Relaxed crystal structures

CrP4 (C2/c), relaxed in r2SCAN:
{"group": "C2/c", "cell": {"a": 5.188, "b": 10.848, "c": 5.924, "beta": 111.21}, "sites": [["Cr", "4e", 0, 0.0699, 0.25], ["P", "8f", 0.2269, 0.2729, 0.8115], ["P", "8f", 0.2273, 0.4163, 0.319]]}

MoP4 (C2/c), relaxed in r2SCAN:
{"group": "C2/c", "cell": {"a": 5.324, "b": 11.167, "c": 5.861, "beta": 110.79}, "sites": [["Mo", "4e", 0, 0.0595, 0.25], ["P", "8f", 0.2207, 0.4064, 0.3164], ["P", "8f", 0.222, 0.2769, 0.811]]}

Ni3P (Pm-3m), relaxed in r2SCAN:
{"group": "Pm-3m", "cell": {"a": 3.467}, "sites": [["P", "1a", 0, 0, 0], ["Ni", "3c", 0, 0.5, 0.5]]}

TiP2 (Pnma), relaxed in r2SCAN:
{"group": "Pnma", "cell": {"a": 6.158, "b": 3.351, "c": 8.268}, "sites": [["Ti", "4c", 0.2329, 0.25, 0.166], ["P", "4c", 0.0884, 0.25, 0.8624], ["P", "4c", 0.1208, 0.25, 0.46]]}
